Relaxed crystal structures

RhO2H (P213), relaxed in r2SCAN+D4:
{"group": "P2_13", "cell": {"a": 4.985}, "sites": [["Rh", "4a", 0.0016, 0.0016, 0.0016], ["O", "4a", 0.3626, 0.3626, 0.3626], ["O", "4a", 0.6372, 0.6372, 0.6372], ["H", "4a", 0.4914, 0.4914, 0.4914]]}

RhO2H (Pca21), relaxed in r2SCAN+D4:
{"group": "Pca2_1", "cell": {"a": 5.79, "b": 4.288, "c": 5.29}, "sites": [["Rh", "4a", 0.8858, 0.7409, 0.25], ["O", "4a", 0.1429, 0.9884, 0.43], ["O", "4a", 0.3557, 0.5155, 0.5688], ["H", "4a", 0.2358, 0.7927, 0.4913]]}

RhO2H (Pna21), relaxed in r2SCAN+D4:
{"group": "Pna2_1", "cell": {"a": 5.303, "b": 5.784, "c": 4.257}, "sites": [["Rh", "4a", 0.2454, 0.8859, 0], ["O", "4a", 0.4319, 0.1435, 0.2335], ["O", "4a", 0.5686, 0.3545, 0.7641], ["H", "4a", 0.4919, 0.2376, 0.0274]]}

H3PO2 (Cmc21), relaxed in r2SCAN+D4:
{"group": "Cmc2_1", "cell": {"a": 4.441, "b": 7.646, "c": 9.565}, "sites": [["P", "4a", 0, 0.0498, 0], ["O", "4a", 0, 0.9301, 0.1307], ["O", "4a", 0, 0.9429, 0.869], ["H", "4a", 0, 0.9856, 0.2302], ["H", "8b", 0.2496, 0.1621, 0.0088]]}

RhO2H (Pnnm), relaxed in r2SCAN+D4:
{"group": "Pnnm", "cell": {"a": 4.921, "b": 4.265, "c": 3.09}, "sites": [["Rh", "2a", 0, 0, 0], ["O", "4g", 0.3631, 0.2307, 0], ["H", "2d", 0, 0.5, 0.5]]}

AlO(OH) (Pmn21), relaxed in PBE+D3:
{"group": "Pmn2_1", "cell": {"a": 2.845, "b": 4.226, "c": 4.73}, "sites": [["Al", "2a", 0, 0.2736, 0], ["O", "2a", 0, 0.4965, 0.3438], ["O", "2a", 0, 0.0017, 0.6449], ["H", "2a", 0, 0.2003, 0.5154]]}

RhO2H (Pmn21), relaxed in PBE+D3:
{"group": "Pmn2_1", "cell": {"a": 3.104, "b": 9.892, "c": 4.306}, "sites": [["Rh", "2a", 0, 0.8729, 0], ["Rh", "2a", 0, 0.3761, -0.0063], ["O", "2a", 0, 0.0559, 0.23], ["O", "2a", 0, 0.1944, 0.7648], ["O", "2a", 0, 0.5565, 0.2275], ["O", "2a", 0, 0.693, 0.7649], ["H", "2a", 0, 0.1196, 0.0204], ["H", "2a", 0, 0.6278, 0.9809]]}
